Relaxed structures from a DFT study of an O vacancy near the interface of amorphous HfO2 on amorphous In3GaZn2O8

They can include metastable forms and reference structures, such as a clean host or a free molecule. Learned potentials proposed many of the starting structures, and made any amorphous part.

A reaction's end (Ga10HHf40In30O159Zn20, charge +1), relaxed in HSE06:
260
Lattice="11 0 0 0 11 0 0 0 26.6804" pbc="T T T"
O 4.288 5.792 0.34
In 1.699 9.252 0.268
O 5.013 0.022 0.551
Ga 0.802 4.082 0.729
O 3.452 8.289 0.742
In 9.604 1.826 0.939
O 10.489 5.4 0.922
Zn 4.972 1.865 1.135
O 0.402 7.769 1.109
O 6.977 5.335 1.43
Zn 6.882 7.429 1.43
O 7.4 9.655 1.469
O 8.844 7.357 1.596
In 9.581 9.405 1.795
O 0.529 2.614 1.875
O 0.662 10.192 1.908
In 1.811 0.945 1.989
O 1.896 5.005 2.037
In 4.81 9.515 1.979
In 3.635 6.517 2.128
Zn 7.169 0.42 2.249
In 8.839 5.289 2.33
Zn 5.859 4.113 2.356
Ga 0.699 6.441 2.382
O 9.191 0.415 2.479
O 3.489 2.125 2.493
O 6.372 2.27 2.536
O 9.082 3.227 2.756
O 5.353 7.618 2.78
O 3.069 10.397 2.947
Zn 2.98 3.802 3.319
O 2.079 7.319 3.279
O 4.566 5.007 3.451
O 5.741 10.702 3.562
O 10.498 5.887 3.663
In 1.507 9.218 3.706
Zn 4.172 0.811 3.873
In 10.912 3.48 3.901
O 10.234 9.095 3.895
Zn 7.695 2.413 3.976
O 0.586 1.348 4.136
O 7.911 5.64 4.263
In 9.92 0.136 4.508
In 5.774 6.558 4.659
In 9.219 7.389 4.684
O 1.827 3.759 4.916
O 7.256 8.097 4.888
O 7.992 0.674 4.972
In 6.607 9.941 5.33
O 3.398 1.243 5.556
O 7.089 3.082 5.724
O 9.84 3.674 5.653
O 3.833 6.847 5.683
O 1.852 9.182 5.739
Ga 8.102 4.647 5.864
In 1.449 1.63 5.998
In 2.626 5.222 6.245
O 4.708 9.692 6.337
O 6.319 5.497 6.361
O 10.775 0.155 6.464
O 9.903 7.969 6.549
Ga 3.354 8.413 6.515
Zn 5.524 3.573 6.893
Zn 0.332 9.242 6.926
Ga 4.167 0.349 6.972
In 7.614 1.404 6.997
O 7.438 10.34 7.21
O 5.519 1.52 7.382
O 8.837 5.338 7.44
O 3.837 4.204 7.518
O 1.042 5.5 7.485
In 10.571 3.999 7.678
O 0.966 2.265 7.919
Ga 9.178 7.073 7.938
H 2.933 0.213 7.981
O 9.122 2.304 8.059
Zn 6.407 6.047 8.175
O 2.864 8.101 8.269
In 10.383 0.594 8.53
O 7.564 7.549 8.75
O 6.363 4.061 8.806
O 0.556 9.798 8.823
Zn 1.509 6.71 8.977
In 7.053 9.656 9.094
O 10.45 7.029 9.28
Zn 5.425 1.297 9.41
Zn 2.08 2.076 9.48
In 4.344 4.463 9.558
In 2.639 9.672 9.646
O 5.002 10.369 9.595
O 7.309 1.217 9.679
In 8.05 3.345 9.743
O 9.094 10.041 9.696
O 10.063 4.233 9.786
O 5.302 6.401 9.844
O 3.998 2.451 9.896
Ga 10.533 8.815 10.237
O 2.68 5.644 10.256
O 10.469 1.222 10.489
O 2.332 0.45 10.647
O 1.363 8.063 10.695
Ga 9.826 5.907 10.772
In 7.041 7.047 10.995
O 6.681 9.069 11.149
In 8.568 0.569 11.219
O 1.657 2.953 11.226
O 8.041 5.259 11.161
In 3.822 7.135 11.185
O 9.195 7.665 11.312
In 10.607 3.034 11.619
O 3.608 9.116 11.581
Ga 5.2 10.115 11.561
O 8.514 2.689 11.745
Zn 0.801 0.395 11.837
In 3.619 1.917 11.944
O 4.066 4.064 12.11
In 2.051 4.778 12.128
O 10.839 9.691 12.062
O 5.459 0.88 12.212
O 10.896 5.224 12.156
O 5.457 6.734 12.561
In 1.338 8.316 12.79
Zn 8.052 4.2 12.899
O 8.103 10.707 13.007
O 10.835 1.508 13.143
O 2.635 6.596 13.143
In 9.148 8.801 13.073
Ga 5.002 5.085 13.286
O 2.61 0.971 13.513
O 5.24 9.858 13.665
O 6.405 4.063 13.799
O 10.717 7.48 13.84
O 1.237 3.92 13.947
Zn 5.905 8.049 13.999
O 7.764 7.738 14.087
Hf 6.389 0.423 14.222
Zn 3.399 10.359 14.333
O 9.215 4.568 14.402
Hf 10.977 5.57 14.374
O 2.258 8.758 14.644
Zn 9.802 0.721 14.69
Hf 1.201 2.011 14.689
O 4.333 5.301 15.009
O 5.211 1.915 15.087
O 8.094 0.438 15.389
Hf 3.15 7.002 15.36
O 0.512 10.946 15.377
Zn 8.298 6.727 15.58
O 10.461 2.43 15.655
O 4.91 7.983 15.672
Hf 5.835 3.89 15.78
O 1.492 5.916 15.808
O 2.473 2.373 16.223
O 10.011 5.944 16.24
O 5.883 10.77 16.187
O 3.132 10.716 16.279
O 7.494 2.795 16.377
Hf 9.265 3.854 16.434
O 6.964 5.446 16.379
Hf 1.383 9.737 16.682
Hf 4.354 1.208 16.853
O 7.647 7.938 17.066
Hf 5.82 8.938 17.213
Hf 7.793 0.912 17.321
O 4.677 3.382 17.339
O 2.493 7.832 17.253
O 10.805 8.289 17.377
O 0.144 4.115 17.589
Hf 0.651 6.413 17.64
O 9.478 10.688 17.669
Hf 2.021 3.314 17.907
O 9.254 2.086 18.235
O 8.641 4.658 18.209
O 5.954 1.27 18.331
Hf 7.087 6.022 18.35
Hf 9.051 8.811 18.345
O 5.316 7.395 18.435
O 4.502 9.902 18.53
O 7.228 10.025 18.527
O 1.297 10.679 18.469
O 3.369 1.889 18.678
O 2.185 5.184 18.703
O 0.904 2.14 19.122
Hf 10.492 0.574 19.228
O 5.984 4.808 19.324
Hf 10.054 3.687 19.434
Hf 3.635 8.154 19.412
Hf 5.244 2.997 19.454
O 10.691 5.886 19.5
O 8.351 7.193 19.499
O 1.519 7.731 19.752
O 10.024 9.496 19.997
Hf 5.899 10.704 20.037
Hf 2.503 0.684 20.094
O 6.825 2.444 20.521
Hf 1.532 5.789 20.631
O 4.516 1.037 20.735
O 9.837 1.951 20.697
O 8.716 4.506 20.732
O 3.631 6.56 20.662
O 2.719 9.723 20.751
O 5.067 9.034 20.915
O 0.641 0.195 21
O 0.489 4.001 21.028
Hf 9.298 6.349 21.141
O 4.303 3.69 21.16
Hf 0.71 9.083 21.192
O 7.321 10.643 21.39
O 2.302 1.932 21.721
O 0.105 6.988 21.877
Hf 7.48 3.5 22.002
Hf 0.321 2.156 22.074
O 8.037 7.609 22.104
Hf 4.382 5.492 22.241
O 6.398 5.215 22.399
O 2.25 5.639 22.534
Hf 3.897 9.146 22.608
Hf 4.149 2.151 22.665
Hf 8.21 9.522 22.664
O 1.96 8.565 22.826
O 10.223 9.409 22.798
O 4.192 0.04 23.137
O 8.838 5.365 23.081
O 6.186 2.362 23.267
O 8.883 2.618 23.277
O 4.793 7.38 23.285
O 4.031 4.047 23.647
O 0.595 0.683 23.726
O 0.416 3.254 23.811
Hf 7.245 6.591 23.805
Hf 1.338 6.869 23.817
O 7.277 8.65 24.265
O 8.606 10.909 24.256
Hf 9.704 4.21 24.541
O 3.205 1.835 24.583
Hf 7.527 1.697 24.669
Hf 10.508 10.256 24.688
O 10.916 5.919 24.904
O 3.721 9.207 24.864
O 6.117 0.199 24.958
O 5.732 5.805 25.016
O 2.795 6.308 25.041
O 0.575 8.512 25.244
Hf 4.107 0.12 25.282
Hf 1.157 1.908 25.264
O 8.015 3.504 25.48
O 8.396 6.254 25.494
Hf 3.834 4.35 25.612
Hf 4.466 7.4 25.603
Hf 7.284 9.888 26.067
O 10.827 0.581 26.194
O 10.566 3.131 26.189
O 9.289 9.152 26.226
O 2.137 3.536 26.272
Zn 6.762 4.704 26.3
Hf 10.019 7.121 26.351
O 2.354 0.307 26.527
O 5.227 3.232 26.502
O 6.028 8.307 26.549
O 7.926 0.961 26.638

A reaction's end (Ga10HHf40In30O159Zn20, charge +1), relaxed in HSE06:
260
Lattice="11 0 0 0 11 0 0 0 26.6804" pbc="T T T"
O 5.163 3.321 0.066
O 4.272 5.835 0.344
In 1.697 9.254 0.268
O 5.018 10.964 0.532
Ga 0.784 4.08 0.72
O 3.454 8.303 0.745
In 9.578 1.832 0.936
O 10.461 5.391 0.907
O 0.422 7.739 1.081
Zn 4.928 1.761 1.192
O 6.986 5.376 1.409
Zn 6.883 7.454 1.441
O 7.382 9.667 1.476
O 8.854 7.372 1.6
In 9.569 9.412 1.789
O 0.515 2.605 1.857
O 0.646 10.167 1.901
In 1.773 0.929 2.036
Zn 5.734 4.072 2.05
O 1.88 4.984 2.034
In 4.783 9.51 2.014
In 3.623 6.517 2.147
Zn 7.156 0.392 2.348
In 8.821 5.279 2.332
Ga 0.687 6.423 2.369
O 9.188 0.41 2.465
O 6.381 2.243 2.486
O 3.469 2.061 2.562
O 9.074 3.221 2.738
O 5.346 7.614 2.778
O 3.036 10.369 2.974
Zn 3.001 3.784 3.31
O 2.058 7.299 3.278
O 4.586 4.971 3.367
O 10.486 5.876 3.649
O 5.695 10.675 3.6
In 1.475 9.19 3.716
Zn 7.633 2.458 3.939
In 10.913 3.474 3.879
O 10.219 9.097 3.9
Zn 4.115 0.746 3.984
O 0.573 1.325 4.116
O 7.912 5.634 4.266
In 9.881 0.143 4.497
In 5.782 6.51 4.627
In 9.194 7.388 4.662
O 7.944 0.667 4.922
O 1.833 3.718 4.902
O 7.236 8.088 4.877
In 6.564 9.918 5.38
O 9.835 3.656 5.624
O 3.829 6.803 5.641
O 3.348 1.121 5.678
O 7.075 3.078 5.707
O 1.843 9.128 5.741
Ga 8.101 4.628 5.856
In 1.417 1.593 5.994
In 2.626 5.189 6.222
O 10.746 0.143 6.448
O 6.321 5.475 6.355
O 4.725 9.626 6.418
O 9.903 7.907 6.535
Ga 3.355 8.36 6.51
In 7.613 1.395 6.946
Zn 5.502 3.526 6.881
Zn 0.289 9.226 6.869
Ga 4.014 0.249 7.187
O 7.561 10.321 7.197
O 5.514 1.464 7.332
O 1.019 5.449 7.437
O 3.835 4.196 7.524
O 8.829 5.266 7.461
In 10.575 3.947 7.653
O 0.96 2.229 7.927
Ga 9.246 6.981 7.929
O 9.131 2.296 8.01
Zn 6.403 6.014 8.162
O 2.843 8.004 8.259
In 10.372 0.614 8.525
O 6.348 4.021 8.822
O 7.634 7.472 8.753
O 0.471 9.762 8.777
Zn 1.506 6.654 8.913
H 4.759 10.107 9.033
In 7.311 9.547 9.068
Zn 5.568 1.51 9.329
O 10.509 7.003 9.282
Zn 2.102 2.055 9.471
In 2.494 9.764 9.457
In 4.329 4.468 9.566
O 5.46 10.492 9.572
O 7.402 1.337 9.729
In 8.094 3.382 9.745
O 10.086 4.233 9.784
O 5.3 6.402 9.809
O 9.159 10.078 9.783
O 4.021 2.437 9.895
O 2.659 5.653 10.246
Ga 10.555 8.793 10.27
O 10.49 1.244 10.489
O 2.313 0.459 10.673
O 1.392 8.144 10.736
Ga 9.845 5.899 10.776
In 7.006 7 11.007
In 3.762 7.208 11.084
O 1.687 2.976 11.213
O 8.053 5.255 11.164
O 6.786 9.029 11.175
In 8.597 0.632 11.273
O 9.233 7.652 11.292
O 3.765 9.207 11.259
In 10.65 3.044 11.629
Ga 5.337 10.087 11.644
Zn 0.791 0.383 11.845
O 8.572 2.726 11.793
In 3.632 1.891 11.927
O 4.077 4.061 12.09
In 2.073 4.793 12.136
O 10.797 9.703 12.102
O 5.498 0.877 12.22
O 10.911 5.237 12.167
O 5.389 6.76 12.522
In 1.265 8.314 12.828
Zn 8.06 4.207 12.922
In 9.082 8.797 13.042
O 8.068 10.713 13.018
O 2.611 6.628 13.138
O 10.848 1.499 13.156
Ga 4.986 5.106 13.263
O 2.643 0.991 13.533
O 5.231 9.839 13.648
O 6.401 4.111 13.799
O 1.244 3.924 13.945
O 10.66 7.479 13.866
Zn 5.879 8.014 14.005
O 7.733 7.692 14.059
Hf 6.39 0.43 14.243
O 9.217 4.576 14.423
Hf 10.974 5.571 14.382
Zn 3.394 10.375 14.351
O 2.255 8.777 14.63
Zn 9.818 0.725 14.721
Hf 1.214 2.019 14.69
O 4.321 5.316 14.991
O 5.224 1.932 15.09
Hf 3.138 7.01 15.347
O 8.097 0.457 15.399
O 0.526 10.956 15.392
Zn 8.304 6.734 15.58
O 10.475 2.442 15.662
O 4.897 7.99 15.676
Hf 5.833 3.912 15.777
O 1.49 5.92 15.808
O 2.483 2.38 16.229
O 5.868 10.767 16.173
O 10.013 5.952 16.256
O 3.137 10.723 16.292
O 7.493 2.814 16.379
Hf 9.272 3.86 16.446
O 6.954 5.466 16.386
Hf 1.386 9.743 16.701
Hf 4.353 1.226 16.853
O 7.649 7.955 17.057
O 2.48 7.841 17.24
Hf 5.818 8.944 17.215
Hf 7.799 0.934 17.332
O 4.675 3.4 17.338
O 10.804 8.301 17.384
O 0.151 4.124 17.598
Hf 0.654 6.426 17.645
O 9.481 10.703 17.674
Hf 2.027 3.325 17.912
O 9.26 2.101 18.232
O 8.642 4.667 18.215
O 5.953 1.283 18.325
Hf 9.05 8.823 18.346
Hf 7.089 6.03 18.354
O 5.318 7.401 18.438
O 4.505 9.906 18.534
O 7.227 10.039 18.519
O 1.303 10.684 18.482
O 3.375 1.899 18.684
O 2.193 5.194 18.709
O 0.912 2.147 19.125
Hf 10.499 0.583 19.234
O 5.984 4.819 19.328
Hf 10.062 3.697 19.439
Hf 3.647 8.159 19.429
Hf 5.245 3.009 19.46
O 10.697 5.895 19.503
O 8.357 7.204 19.495
O 1.529 7.738 19.752
O 10.027 9.505 19.999
Hf 5.899 10.713 20.036
Hf 2.509 0.694 20.103
O 6.833 2.459 20.512
Hf 1.537 5.796 20.637
O 4.523 1.046 20.738
O 9.843 1.957 20.693
O 8.722 4.516 20.734
O 3.636 6.57 20.683
O 2.726 9.732 20.756
O 5.074 9.039 20.915
O 0.647 0.202 21.006
O 0.493 4.006 21.03
Hf 9.302 6.359 21.144
O 4.31 3.698 21.175
Hf 0.717 9.089 21.194
O 7.329 10.657 21.376
O 2.308 1.94 21.73
O 0.111 6.991 21.877
Hf 7.478 3.516 21.999
Hf 0.323 2.161 22.08
O 8.032 7.619 22.09
Hf 4.377 5.491 22.267
O 6.394 5.228 22.391
O 2.246 5.63 22.542
Hf 3.903 9.145 22.611
Hf 8.224 9.533 22.646
Hf 4.154 2.156 22.68
O 1.97 8.555 22.82
O 10.239 9.409 22.792
O 4.184 0.04 23.137
O 8.828 5.382 23.081
O 6.195 2.366 23.257
O 8.901 2.629 23.252
O 4.825 7.388 23.285
O 0.607 0.689 23.731
O 4.047 4.041 23.677
O 0.425 3.259 23.811
Hf 7.221 6.62 23.785
Hf 1.337 6.869 23.823
O 7.283 8.676 24.245
O 8.622 10.919 24.222
Hf 9.712 4.208 24.523
Hf 7.549 1.687 24.645
O 3.228 1.839 24.607
Hf 10.51 10.26 24.688
O 6.113 0.219 24.949
O 10.902 5.926 24.897
O 3.708 9.2 24.855
O 5.716 5.798 25.012
O 2.802 6.302 25.033
O 0.573 8.516 25.238
Hf 4.101 0.109 25.283
Hf 1.163 1.906 25.277
O 8 3.508 25.449
O 8.37 6.271 25.49
Hf 3.843 4.37 25.647
Hf 4.465 7.413 25.62
Hf 7.273 9.906 26.073
O 10.833 0.578 26.194
O 10.551 3.124 26.175
O 9.279 9.159 26.22
O 2.123 3.561 26.254
Zn 6.878 4.827 26.257
Hf 10.012 7.129 26.352
O 2.357 0.311 26.535
O 6.052 8.293 26.522
O 7.945 0.957 26.591
